Relaxed structures from a DFT study of Sn on Si's site at the Si core of the basal 30° Shockley partial in SiC (P63mc)

They can include metastable forms and reference structures, such as a clean host or a free molecule. Learned potentials proposed many of the starting structures, and made any amorphous part.

The defect in the perfect supercell (C448Si447Sn, charge +2), relaxed in r2SCAN:
896
Lattice="18.6574 -20.1532 -1.5388 18.6574 20.1532 1.5388 0 0 12.3107" pbc="T T T"
Sn 18.657 -20.149 -1.538
Si 17.758 -17.586 0.018
C 17.76 -15.704 0.014
Si 15.985 -15.1 0.002
Si 21.33 -15.1 0.003
C 15.988 -13.216 0.001
C 21.326 -13.216 0.004
Si 14.212 -12.59 -0.001
Si 19.547 -12.588 0
Si 24.878 -12.595 0
C 14.214 -10.698 0
C 19.547 -10.696 0.001
C 24.877 -10.701 0
Si 10.662 -10.078 0.001
Si 15.992 -10.074 0.001
Si 21.325 -10.074 0.002
Si 26.655 -10.078 0.001
C 10.663 -8.19 0
C 15.993 -8.187 0
C 21.324 -8.187 0
C 26.653 -8.19 0
Si 7.111 -7.561 0.001
Si 12.44 -7.557 0.001
Si 17.77 -7.556 0.001
Si 23.101 -7.557 0.001
Si 28.43 -7.559 0.001
C 7.112 -5.667 0
C 12.441 -5.664 0
C 17.77 -5.662 0
C 23.1 -5.663 0
C 28.429 -5.665 0
Si 5.336 -5.045 -0.001
Si 10.664 -5.04 -0.001
Si 15.993 -5.038 -0.001
Si 21.323 -5.038 -0.001
Si 26.652 -5.04 -0.001
Si 31.982 -5.043 -0.001
C 5.337 -3.156 0
C 10.665 -3.152 0.001
C 15.994 -3.151 0
C 21.323 -3.151 0
C 26.651 -3.152 0
C 31.98 -3.154 0
Si 3.558 -2.53 0
Si 8.889 -2.521 0
Si 14.217 -2.52 0
Si 19.546 -2.519 -0.001
Si 24.875 -2.52 -0.001
Si 30.202 -2.521 -0.001
C 35.344 -0.693 0
C 3.557 -0.632 0.001
C 8.891 -0.627 0.001
C 14.218 -0.626 0.001
C 19.546 -0.626 0
C 24.874 -0.626 0
C 30.196 -0.627 0
Si 5.338 -0.004 0.002
Si 10.667 -0.002 0.001
Si 15.995 -0.001 0.001
Si 21.323 -0.001 0.001
Si 26.65 -0.002 0.001
Si 31.971 -0.003 0.001
C 18.657 -18.265 1.537
Si 20.436 -17.631 1.54
C 15.1 -15.738 1.54
C 20.434 -15.734 1.537
Si 18.658 -15.1 1.544
C 13.326 -13.226 1.539
C 18.66 -13.216 1.542
C 23.99 -13.226 1.54
Si 16.88 -12.59 1.539
Si 22.214 -12.59 1.541
C 11.55 -10.702 1.539
C 16.881 -10.697 1.54
C 22.213 -10.697 1.54
Si 13.327 -10.076 1.54
Si 18.659 -10.073 1.541
Si 23.99 -10.076 1.54
C 7.998 -8.192 1.539
C 13.328 -8.188 1.539
C 18.658 -8.186 1.539
C 23.989 -8.188 1.539
C 29.318 -8.191 1.539
Si 9.775 -7.559 1.54
Si 15.105 -7.556 1.54
Si 20.435 -7.556 1.54
Si 25.766 -7.558 1.54
C 9.776 -5.665 1.539
C 15.105 -5.663 1.539
C 20.435 -5.662 1.539
C 25.764 -5.664 1.538
C 31.094 -5.667 1.539
Si 8 -5.042 1.538
Si 13.328 -5.039 1.538
Si 18.658 -5.038 1.538
Si 23.988 -5.039 1.538
Si 29.317 -5.041 1.538
C 8.002 -3.153 1.539
C 13.33 -3.151 1.539
C 18.658 -3.151 1.539
C 23.987 -3.151 1.539
C 29.315 -3.153 1.539
Si 6.225 -2.522 1.539
Si 11.553 -2.52 1.538
Si 16.882 -2.519 1.538
Si 22.21 -2.519 1.538
Si 27.538 -2.52 1.538
Si 32.861 -2.525 1.543
C 6.227 -0.627 1.54
C 11.554 -0.626 1.539
C 16.882 -0.626 1.539
C 22.21 -0.626 1.539
C 27.536 -0.626 1.539
Si 8.004 -0.002 1.54
Si 13.331 -0.002 1.54
Si 18.659 -0.001 1.54
Si 23.987 -0.001 1.54
Si 29.312 -0.002 1.541
C 2.668 1.888 1.539
C 8 1.886 1.539
C 13.329 1.886 1.539
C 18.658 1.886 1.539
C 23.987 1.886 1.539
C 29.316 1.886 1.539
C 34.648 1.888 1.539
Si 4.448 2.52 1.542
Si 9.777 2.518 1.54
Si 15.106 2.518 1.54
Si 20.435 2.518 1.54
Si 25.764 2.518 1.54
Si 31.093 2.519 1.54
C 4.446 4.415 1.54
C 9.775 4.412 1.539
C 15.105 4.411 1.539
C 20.435 4.412 1.539
C 25.764 4.412 1.539
C 31.094 4.413 1.539
Si 7.998 5.037 1.538
Si 13.328 5.036 1.538
Si 18.658 5.036 1.538
Si 23.988 5.036 1.538
Si 29.317 5.037 1.538
C 7.998 6.925 1.539
C 13.328 6.924 1.539
C 18.658 6.923 1.539
C 23.989 6.924 1.539
C 29.318 6.925 1.539
Si 11.55 7.555 1.538
Si 16.881 7.554 1.538
Si 22.212 7.555 1.538
Si 27.541 7.556 1.538
C 11.55 9.449 1.539
C 16.881 9.448 1.539
C 22.213 9.448 1.539
C 27.543 9.45 1.539
Si 13.327 10.072 1.54
Si 18.659 10.072 1.54
Si 23.99 10.072 1.54
C 13.325 11.96 1.539
C 18.658 11.959 1.539
C 23.991 11.959 1.539
Si 15.103 12.59 1.54
Si 20.435 12.591 1.54
C 15.101 14.482 1.539
C 20.435 14.487 1.539
Si 18.657 15.117 1.538
C 18.657 17.022 1.539
Si 16.84 17.6 1.538
C 32.836 -0.629 1.556
Si 2.707 -0.008 1.57
Si 34.602 -0.007 1.557
C 0.987 -0.693 1.701
Si 17.769 -17.632 3.079
C 17.769 -15.737 3.079
Si 15.991 -15.113 3.077
Si 21.324 -15.113 3.077
C 15.992 -13.225 3.078
C 21.325 -13.225 3.079
Si 14.215 -12.594 3.077
Si 19.548 -12.589 3.079
Si 24.878 -12.596 3.077
C 14.216 -10.701 3.078
C 19.548 -10.697 3.079
C 24.878 -10.702 3.078
Si 10.662 -10.078 3.079
Si 15.993 -10.075 3.079
Si 21.325 -10.074 3.079
Si 26.655 -10.078 3.079
C 10.663 -8.19 3.078
C 15.993 -8.188 3.078
C 21.324 -8.187 3.078
C 26.653 -8.19 3.078
Si 7.111 -7.561 3.079
Si 12.44 -7.558 3.079
Si 17.77 -7.556 3.079
Si 23.101 -7.557 3.078
Si 28.43 -7.559 3.078
C 7.112 -5.667 3.078
C 12.441 -5.664 3.078
C 17.77 -5.662 3.078
C 23.1 -5.663 3.077
C 28.429 -5.666 3.077
Si 5.336 -5.044 3.077
Si 10.664 -5.04 3.077
Si 15.993 -5.038 3.077
Si 21.323 -5.038 3.077
Si 26.652 -5.04 3.077
Si 31.98 -5.045 3.078
C 5.34 -3.156 3.08
C 10.666 -3.152 3.078
C 15.994 -3.151 3.078
C 21.323 -3.151 3.078
C 26.651 -3.152 3.078
C 31.977 -3.157 3.081
Si 3.566 -2.525 3.081
Si 8.889 -2.521 3.077
Si 14.217 -2.52 3.077
Si 19.546 -2.519 3.077
Si 24.874 -2.52 3.077
Si 30.2 -2.522 3.079
C 3.591 -0.629 3.097
C 8.891 -0.627 3.078
C 14.218 -0.626 3.078
C 19.546 -0.626 3.078
C 24.874 -0.626 3.078
C 30.192 -0.627 3.083
C 35.538 -0.632 3.075
Si 0.009 -0.008 3.12
Si 5.354 -0.002 3.088
Si 10.667 -0.002 3.079
Si 15.995 -0.001 3.079
Si 21.323 -0.001 3.079
Si 26.65 -0.002 3.079
Si 31.964 -0.002 3.088
C 5.338 1.887 3.079
C 10.665 1.886 3.078
C 15.994 1.886 3.078
C 21.323 1.886 3.077
C 26.651 1.886 3.078
C 31.979 1.887 3.08
Si 7.114 2.52 3.079
Si 12.442 2.518 3.079
Si 17.771 2.518 3.079
Si 23.099 2.518 3.078
Si 28.428 2.519 3.079
Si 33.757 2.52 3.079
C 7.111 4.413 3.078
C 12.44 4.412 3.078
C 17.77 4.411 3.078
C 23.1 4.412 3.077
C 28.429 4.412 3.078
Si 5.334 5.038 3.078
Si 10.663 5.036 3.077
Si 15.993 5.036 3.077
Si 21.323 5.036 3.077
Si 26.652 5.037 3.077
Si 31.981 5.039 3.078
C 10.663 6.924 3.078
C 15.993 6.923 3.078
C 21.323 6.923 3.078
C 26.654 6.924 3.078
Si 8.886 7.556 3.077
Si 14.216 7.555 3.077
Si 19.546 7.555 3.077
Si 24.877 7.555 3.077
Si 30.206 7.557 3.077
C 14.216 9.448 3.078
C 19.547 9.448 3.078
C 24.878 9.449 3.078
C 8.885 9.45 3.078
Si 10.662 10.074 3.079
Si 15.993 10.072 3.079
Si 21.324 10.072 3.079
Si 26.655 10.074 3.079
C 15.992 11.96 3.078
C 21.325 11.96 3.078
Si 12.438 12.592 3.078
Si 17.77 12.591 3.078
Si 23.104 12.589 3.079
C 17.768 14.486 3.077
C 23.107 14.48 3.078
Si 15.986 15.1 3.082
Si 21.331 15.1 3.078
C 15.98 16.981 3.088
C 21.34 16.982 3.082
Si 19.566 17.6 3.109
C 18.657 -18.265 4.616
Si 20.436 -17.634 4.617
C 15.102 -15.74 4.616
C 20.435 -15.739 4.616
Si 18.658 -15.113 4.616
C 13.327 -13.227 4.617
C 18.659 -13.224 4.617
C 23.99 -13.227 4.617
Si 16.881 -12.593 4.616
Si 22.213 -12.594 4.616
C 11.551 -10.702 4.617
C 16.882 -10.699 4.617
C 22.213 -10.7 4.617
Si 13.328 -10.077 4.618
Si 18.659 -10.073 4.618
Si 23.99 -10.077 4.617
C 7.998 -8.191 4.617
C 13.328 -8.189 4.617
C 18.658 -8.186 4.617
C 23.988 -8.189 4.616
C 29.318 -8.192 4.616
Si 9.775 -7.559 4.618
Si 15.105 -7.556 4.617
Si 20.435 -7.555 4.617
Si 25.765 -7.558 4.617
C 9.776 -5.665 4.617
C 15.105 -5.663 4.616
C 20.435 -5.662 4.616
C 25.764 -5.664 4.616
C 31.092 -5.668 4.617
Si 8 -5.041 4.616
Si 13.329 -5.039 4.616
Si 18.658 -5.038 4.616
Si 23.987 -5.039 4.615
Si 29.316 -5.042 4.616
C 8.003 -3.154 4.618
C 13.33 -3.152 4.617
C 18.658 -3.15 4.617
C 23.987 -3.151 4.616
C 29.314 -3.154 4.618
Si 6.228 -2.522 4.617
Si 11.554 -2.52 4.616
Si 16.882 -2.519 4.616
Si 22.21 -2.519 4.616
Si 27.537 -2.521 4.616
Si 32.868 -2.523 4.617
C 0.893 -0.629 4.642
C 6.237 -0.628 4.622
C 11.555 -0.626 4.617
C 16.882 -0.626 4.617
C 22.21 -0.626 4.617
C 27.535 -0.627 4.618
C 32.867 -0.628 4.617
Si 2.675 -0.004 4.623
Si 8.009 -0.002 4.62
Si 13.331 -0.001 4.617
Si 18.659 -0.001 4.618
Si 23.986 -0.001 4.617
Si 29.31 -0.001 4.621
Si 34.646 -0.004 4.618
C 2.668 1.886 4.616
C 8.002 1.887 4.617
C 13.33 1.886 4.617
C 18.658 1.886 4.617
C 23.987 1.886 4.616
C 29.315 1.887 4.617
C 34.648 1.887 4.616
Si 4.446 2.518 4.618
Si 9.778 2.519 4.618
Si 15.106 2.518 4.617
Si 20.435 2.518 4.617
Si 25.763 2.518 4.617
Si 31.092 2.52 4.618
C 4.444 4.413 4.617
C 9.776 4.412 4.617
C 15.105 4.411 4.616
C 20.435 4.412 4.616
C 25.764 4.412 4.616
C 31.093 4.414 4.617
Si 7.999 5.037 4.616
Si 13.328 5.036 4.616
Si 18.658 5.036 4.616
Si 23.987 5.036 4.615
Si 29.316 5.038 4.616
C 7.998 6.925 4.617
C 13.328 6.923 4.617
C 18.658 6.923 4.617
C 23.988 6.924 4.617
C 29.318 6.925 4.617
Si 11.551 7.555 4.616
Si 16.881 7.554 4.616
Si 22.211 7.555 4.616
Si 27.541 7.556 4.616
C 11.55 9.449 4.617
C 16.881 9.448 4.617
C 22.212 9.448 4.617
C 27.543 9.45 4.617
Si 13.327 10.072 4.618
Si 18.659 10.072 4.617
Si 23.99 10.072 4.618
C 13.325 11.959 4.617
C 18.658 11.959 4.617
C 23.991 11.96 4.617
Si 15.102 12.588 4.619
Si 20.436 12.589 4.618
C 15.099 14.48 4.62
C 20.436 14.482 4.617
Si 18.655 15.1 4.621
C 18.653 16.981 4.629
Si 16.879 17.623 4.616
Si 17.769 -17.632 6.155
C 17.769 -15.737 6.154
Si 15.991 -15.114 6.154
Si 21.324 -15.113 6.154
C 15.992 -13.225 6.155
C 21.325 -13.225 6.155
Si 14.215 -12.595 6.155
Si 19.548 -12.589 6.153
Si 24.878 -12.596 6.154
C 14.216 -10.701 6.156
C 19.548 -10.697 6.155
C 24.878 -10.702 6.155
Si 10.662 -10.078 6.156
Si 15.993 -10.075 6.156
Si 21.325 -10.074 6.156
Si 26.655 -10.078 6.156
C 10.663 -8.19 6.155
C 15.993 -8.187 6.155
C 21.323 -8.187 6.155
C 26.653 -8.19 6.155
Si 7.11 -7.56 6.156
Si 12.44 -7.558 6.156
Si 17.77 -7.556 6.156
Si 23.101 -7.557 6.156
Si 28.43 -7.56 6.156
C 7.111 -5.666 6.155
C 12.441 -5.664 6.155
C 17.77 -5.662 6.155
C 23.1 -5.663 6.155
C 28.428 -5.666 6.155
Si 5.334 -5.042 6.155
Si 10.664 -5.04 6.155
Si 15.993 -5.038 6.154
Si 21.323 -5.038 6.154
Si 26.651 -5.04 6.154
Si 31.981 -5.043 6.154
C 5.336 -3.153 6.156
C 10.667 -3.153 6.156
C 15.994 -3.151 6.156
C 21.323 -3.151 6.155
C 26.65 -3.153 6.155
C 31.98 -3.155 6.155
Si 3.559 -2.522 6.155
Si 8.891 -2.521 6.155
Si 14.217 -2.52 6.155
Si 19.546 -2.519 6.155
Si 24.874 -2.52 6.154
Si 30.203 -2.522 6.154
C 3.565 -0.627 6.156
C 8.896 -0.627 6.156
C 14.218 -0.626 6.156
C 19.546 -0.626 6.156
C 24.872 -0.626 6.155
C 30.202 -0.627 6.155
C 35.536 -0.628 6.155
Si 0.001 -0.002 6.156
Si 5.342 -0.002 6.157
Si 10.67 -0.002 6.157
Si 15.995 -0.001 6.157
Si 21.323 -0.001 6.156
Si 26.647 -0.001 6.156
Si 31.98 -0.002 6.156
C 5.335 1.886 6.156
C 10.666 1.886 6.156
C 15.994 1.886 6.155
C 21.323 1.886 6.155
C 26.65 1.887 6.155
C 31.981 1.887 6.155
Si 7.113 2.518 6.156
Si 12.442 2.518 6.156
Si 17.771 2.518 6.156
Si 23.099 2.518 6.156
Si 28.427 2.519 6.156
Si 33.759 2.518 6.156
C 7.11 4.413 6.155
C 12.441 4.412 6.155
C 17.77 4.411 6.155
C 23.1 4.412 6.155
C 28.428 4.413 6.155
Si 5.333 5.038 6.155
Si 10.664 5.037 6.155
Si 15.993 5.035 6.154
Si 21.323 5.036 6.154
Si 26.652 5.037 6.154
Si 31.982 5.038 6.154
C 10.663 6.924 6.156
C 15.993 6.923 6.156
C 21.323 6.923 6.155
C 26.653 6.924 6.156
Si 8.886 7.556 6.155
Si 14.216 7.554 6.155
Si 19.546 7.554 6.155
Si 24.876 7.555 6.155
Si 30.207 7.557 6.155
C 14.215 9.448 6.156
C 19.547 9.448 6.155
C 24.878 9.449 6.156
C 8.885 9.45 6.156
Si 10.662 10.074 6.156
Si 15.993 10.07 6.157
Si 21.324 10.072 6.157
Si 26.655 10.074 6.157
C 15.991 11.957 6.156
C 21.325 11.96 6.156
Si 12.437 12.592 6.156
Si 17.768 12.587 6.157
Si 23.102 12.592 6.156
C 17.765 14.478 6.158
C 23.102 14.486 6.155
Si 15.989 15.107 6.155
Si 21.324 15.11 6.155
C 15.989 16.997 6.157
C 21.326 17 6.156
Si 19.546 17.628 6.16
C 18.657 -18.265 7.696
Si 20.436 -17.631 7.695
C 15.1 -15.738 7.693
C 20.434 -15.734 7.696
Si 18.657 -15.1 7.687
C 13.326 -13.226 7.694
C 18.66 -13.216 7.691
C 23.99 -13.226 7.694
Si 16.88 -12.59 7.693
Si 22.214 -12.59 7.691
C 11.55 -10.702 7.694
C 16.881 -10.697 7.694
C 22.213 -10.698 7.693
Si 13.327 -10.076 7.695
Si 18.659 -10.074 7.695
Si 23.99 -10.076 7.695
C 7.998 -8.191 7.694
C 13.328 -8.188 7.694
C 18.658 -8.186 7.694
C 23.989 -8.188 7.694
C 29.318 -8.192 7.694
Si 9.775 -7.559 7.695
Si 15.105 -7.556 7.695
Si 20.435 -7.556 7.695
Si 25.765 -7.558 7.695
C 9.776 -5.665 7.694
C 15.105 -5.663 7.694
C 20.435 -5.662 7.694
C 25.764 -5.664 7.694
C 31.092 -5.668 7.693
Si 8 -5.041 7.693
Si 13.329 -5.039 7.693
Si 18.658 -5.038 7.693
Si 23.987 -5.039 7.693
Si 29.315 -5.042 7.692
C 8.003 -3.154 7.694
C 13.33 -3.152 7.695
C 18.658 -3.151 7.694
C 23.987 -3.151 7.694
C 29.314 -3.154 7.693
Si 6.227 -2.522 7.692
Si 11.554 -2.52 7.694
Si 16.882 -2.519 7.694
Si 22.21 -2.519 7.693
Si 27.537 -2.521 7.693
Si 32.868 -2.523 7.692
C 0.893 -0.629 7.669
C 6.236 -0.628 7.69
C 11.555 -0.626 7.695
C 16.882 -0.626 7.695
C 22.21 -0.626 7.695
C 27.535 -0.626 7.692
C 32.867 -0.628 7.693
Si 2.674 -0.003 7.691
Si 8.009 -0.002 7.693
Si 13.331 -0.002 7.696
Si 18.659 -0.001 7.695
Si 23.986 -0.001 7.695
Si 29.31 -0.002 7.692
Si 34.646 -0.004 7.695
C 2.668 1.886 7.694
C 8.002 1.887 7.694
C 13.33 1.886 7.694
C 18.658 1.886 7.694
C 23.987 1.886 7.694
C 29.315 1.887 7.693
C 34.648 1.887 7.694
Si 4.446 2.518 7.695
Si 9.778 2.519 7.695
Si 15.106 2.518 7.695
Si 20.435 2.518 7.695
Si 25.763 2.518 7.695
Si 31.092 2.52 7.693
C 4.444 4.413 7.694
C 9.776 4.412 7.694
C 15.105 4.411 7.694
C 20.435 4.411 7.694
C 25.764 4.412 7.694
C 31.093 4.414 7.693
Si 7.999 5.037 7.693
Si 13.328 5.036 7.694
Si 18.658 5.035 7.693
Si 23.987 5.036 7.693
Si 29.316 5.038 7.693
C 7.998 6.925 7.694
C 13.328 6.923 7.695
C 18.658 6.923 7.694
C 23.988 6.924 7.694
C 29.318 6.925 7.694
Si 11.551 7.555 7.694
Si 16.881 7.554 7.694
Si 22.212 7.555 7.694
Si 27.541 7.556 7.694
C 11.55 9.449 7.695
C 16.881 9.447 7.695
C 22.213 9.448 7.694
C 27.543 9.45 7.694
Si 13.327 10.072 7.695
Si 18.659 10.07 7.695
Si 23.99 10.073 7.695
C 13.326 11.96 7.694
C 18.659 11.957 7.694
C 23.99 11.961 7.694
Si 15.103 12.59 7.695
Si 20.436 12.591 7.695
C 15.1 14.484 7.694
C 20.435 14.485 7.694
Si 18.655 15.106 7.693
C 18.655 16.993 7.694
Si 16.878 17.629 7.693
Si 17.758 -17.586 9.217
C 17.76 -15.704 9.218
Si 15.985 -15.1 9.228
Si 21.33 -15.101 9.229
C 15.988 -13.216 9.233
C 21.326 -13.216 9.23
Si 14.212 -12.59 9.232
Si 19.547 -12.588 9.231
Si 24.878 -12.595 9.232
C 14.214 -10.698 9.233
C 19.547 -10.696 9.233
C 24.877 -10.701 9.233
Si 10.662 -10.078 9.234
Si 15.992 -10.074 9.234
Si 21.325 -10.074 9.233
Si 26.655 -10.078 9.234
C 10.663 -8.19 9.233
C 15.993 -8.187 9.233
C 21.324 -8.187 9.233
C 26.653 -8.19 9.233
Si 7.111 -7.561 9.234
Si 12.44 -7.557 9.234
Si 17.77 -7.556 9.234
Si 23.101 -7.557 9.234
Si 28.43 -7.559 9.234
C 7.112 -5.667 9.232
C 12.441 -5.664 9.233
C 17.77 -5.662 9.233
C 23.1 -5.663 9.233
C 28.429 -5.666 9.233
Si 5.335 -5.044 9.232
Si 10.664 -5.04 9.232
Si 15.993 -5.038 9.232
Si 21.323 -5.038 9.232
Si 26.652 -5.04 9.232
Si 31.98 -5.045 9.23
C 5.34 -3.156 9.232
C 10.666 -3.152 9.233
C 15.994 -3.151 9.233
C 21.323 -3.151 9.233
C 26.651 -3.152 9.233
C 31.977 -3.157 9.229
Si 3.566 -2.525 9.229
Si 8.889 -2.521 9.233
Si 14.217 -2.52 9.233
Si 19.546 -2.519 9.232
Si 24.874 -2.52 9.232
Si 30.2 -2.522 9.23
C 3.59 -0.629 9.215
C 8.891 -0.627 9.234
C 14.218 -0.626 9.234
C 19.546 -0.626 9.233
C 24.873 -0.626 9.233
C 30.192 -0.627 9.227
C 35.538 -0.632 9.236
Si 0.009 -0.007 9.192
Si 5.353 -0.002 9.226
Si 10.667 -0.002 9.235
Si 15.995 -0.001 9.235
Si 21.323 -0.001 9.234
Si 26.65 -0.002 9.233
Si 31.963 -0.002 9.224
C 5.338 1.887 9.232
C 10.665 1.886 9.233
C 15.994 1.886 9.233
C 21.323 1.886 9.233
C 26.651 1.886 9.233
C 31.979 1.887 9.23
Si 7.114 2.52 9.233
Si 12.442 2.518 9.234
Si 17.771 2.518 9.234
Si 23.099 2.518 9.234
Si 28.428 2.518 9.233
Si 33.757 2.52 9.232
C 7.111 4.413 9.232
C 12.44 4.412 9.233
C 17.77 4.411 9.233
C 23.1 4.412 9.233
C 28.429 4.412 9.233
Si 5.334 5.038 9.231
Si 10.663 5.036 9.232
Si 15.993 5.035 9.232
Si 21.323 5.036 9.232
Si 26.652 5.037 9.232
Si 31.981 5.039 9.231
C 10.663 6.924 9.233
C 15.993 6.923 9.233
C 21.323 6.923 9.233
C 26.653 6.924 9.233
Si 8.886 7.556 9.232
Si 14.216 7.554 9.233
Si 19.546 7.554 9.233
Si 24.877 7.555 9.232
Si 30.206 7.557 9.232
C 14.215 9.447 9.233
C 19.547 9.448 9.234
C 24.878 9.449 9.233
C 8.885 9.45 9.233
Si 10.662 10.073 9.234
Si 15.993 10.07 9.234
Si 21.325 10.072 9.234
Si 26.655 10.074 9.234
C 15.991 11.957 9.232
C 21.325 11.96 9.233
Si 12.437 12.592 9.233
Si 17.768 12.587 9.232
Si 23.102 12.592 9.234
C 17.765 14.478 9.23
C 23.102 14.486 9.233
Si 15.989 15.107 9.23
Si 21.324 15.11 9.232
C 15.989 16.997 9.232
C 21.326 17 9.232
Si 19.546 17.628 9.226
C 0.987 -0.693 10.609
Si 2.707 -0.007 10.744
C 18.658 -18.06 10.772
Si 20.456 -17.586 10.773
C 15.104 -15.734 10.772
C 20.452 -15.705 10.772
Si 18.657 -15.105 10.771
C 13.325 -13.225 10.772
C 18.658 -13.218 10.772
C 23.99 -13.226 10.772
Si 16.879 -12.589 10.771
Si 22.213 -12.59 10.771
C 11.55 -10.702 10.772
C 16.881 -10.696 10.772
C 22.213 -10.698 10.772
Si 13.326 -10.075 10.773
Si 18.659 -10.073 10.773
Si 23.99 -10.076 10.773
C 7.998 -8.192 10.772
C 13.327 -8.188 10.772
C 18.658 -8.186 10.772
C 23.989 -8.188 10.772
C 29.318 -8.191 10.772
Si 9.775 -7.559 10.773
Si 15.105 -7.556 10.773
Si 20.436 -7.556 10.773
Si 25.766 -7.558 10.773
C 9.776 -5.665 10.772
C 15.105 -5.663 10.772
C 20.435 -5.662 10.772
C 25.764 -5.664 10.772
C 31.094 -5.667 10.771
Si 8 -5.042 10.771
Si 13.328 -5.039 10.771
Si 18.658 -5.038 10.771
Si 23.988 -5.039 10.771
Si 29.317 -5.041 10.77
C 8.002 -3.153 10.772
C 13.33 -3.151 10.772
C 18.658 -3.151 10.772
C 23.987 -3.151 10.772
C 29.315 -3.153 10.771
Si 6.225 -2.522 10.771
Si 11.553 -2.52 10.772
Si 16.882 -2.519 10.771
Si 22.21 -2.519 10.771
Si 27.538 -2.52 10.771
Si 32.861 -2.525 10.765
C 6.227 -0.627 10.772
C 11.554 -0.626 10.773
C 16.882 -0.626 10.773
C 22.21 -0.626 10.772
C 27.536 -0.626 10.772
C 32.835 -0.629 10.755
Si 8.004 -0.002 10.774
Si 13.331 -0.002 10.773
Si 18.659 -0.001 10.773
Si 23.987 -0.001 10.773
Si 29.312 -0.002 10.771
Si 34.601 -0.007 10.756
C 2.668 1.888 10.772
C 8 1.886 10.772
C 13.329 1.886 10.772
C 18.658 1.886 10.772
C 23.987 1.886 10.772
C 29.316 1.886 10.771
C 34.648 1.888 10.772
Si 4.448 2.52 10.771
Si 9.777 2.518 10.773
Si 15.106 2.518 10.773
Si 20.435 2.518 10.773
Si 25.764 2.518 10.773
Si 31.093 2.519 10.772
C 4.446 4.415 10.77
C 9.775 4.412 10.772
C 15.105 4.411 10.772
C 20.435 4.412 10.772
C 25.764 4.412 10.772
C 31.094 4.413 10.772
Si 7.998 5.037 10.771
Si 13.328 5.036 10.771
Si 18.658 5.036 10.771
Si 23.988 5.036 10.771
Si 29.317 5.037 10.771
C 7.998 6.925 10.772
C 13.328 6.923 10.772
C 18.658 6.923 10.772
C 23.988 6.924 10.772
C 29.318 6.925 10.772
Si 11.55 7.555 10.771
Si 16.881 7.554 10.771
Si 22.212 7.555 10.771
Si 27.541 7.556 10.771
C 11.55 9.449 10.772
C 16.881 9.448 10.772
C 22.212 9.448 10.772
C 27.543 9.45 10.772
Si 13.327 10.072 10.773
Si 18.659 10.072 10.773
Si 23.99 10.072 10.773
C 13.325 11.959 10.771
C 18.658 11.959 10.772
C 23.991 11.96 10.771
Si 15.102 12.588 10.771
Si 20.436 12.59 10.772
C 15.099 14.48 10.768
C 20.436 14.482 10.771
Si 18.655 15.1 10.765
C 18.653 16.98 10.76
Si 16.878 17.623 10.77
C 5.334 1.886 12.311
C 10.665 1.886 12.311
C 15.994 1.886 12.311
C 21.323 1.886 12.311
C 26.651 1.886 12.311
C 31.981 1.886 12.31
Si 7.112 2.518 12.312
Si 12.442 2.518 12.312
Si 17.771 2.518 12.312
Si 23.1 2.518 12.311
Si 28.428 2.518 12.311
Si 33.758 2.522 12.311
C 7.11 4.413 12.311
C 12.44 4.412 12.311
C 17.77 4.411 12.311
C 23.1 4.412 12.31
C 28.429 4.412 12.31
Si 5.333 5.039 12.31
Si 10.663 5.036 12.31
Si 15.993 5.036 12.31
Si 21.323 5.036 12.31
Si 26.652 5.036 12.31
Si 31.982 5.039 12.31
C 10.663 6.924 12.311
C 15.993 6.923 12.311
C 21.323 6.923 12.311
C 26.654 6.924 12.311
Si 8.886 7.556 12.31
Si 14.216 7.555 12.31
Si 19.546 7.555 12.31
Si 24.877 7.555 12.31
Si 30.206 7.558 12.31
C 14.216 9.448 12.311
C 19.547 9.448 12.311
C 24.878 9.449 12.311
C 8.885 9.45 12.311
Si 10.662 10.074 12.312
Si 15.993 10.072 12.312
Si 21.324 10.072 12.312
Si 26.655 10.074 12.312
C 15.992 11.96 12.31
C 21.325 11.96 12.311
Si 12.438 12.592 12.311
Si 17.77 12.591 12.312
Si 23.104 12.589 12.312
C 17.768 14.486 12.311
C 23.107 14.48 12.31
Si 15.986 15.1 12.304
Si 21.331 15.1 12.309
C 15.98 16.981 12.3
C 21.339 16.982 12.307
Si 19.566 17.6 12.278
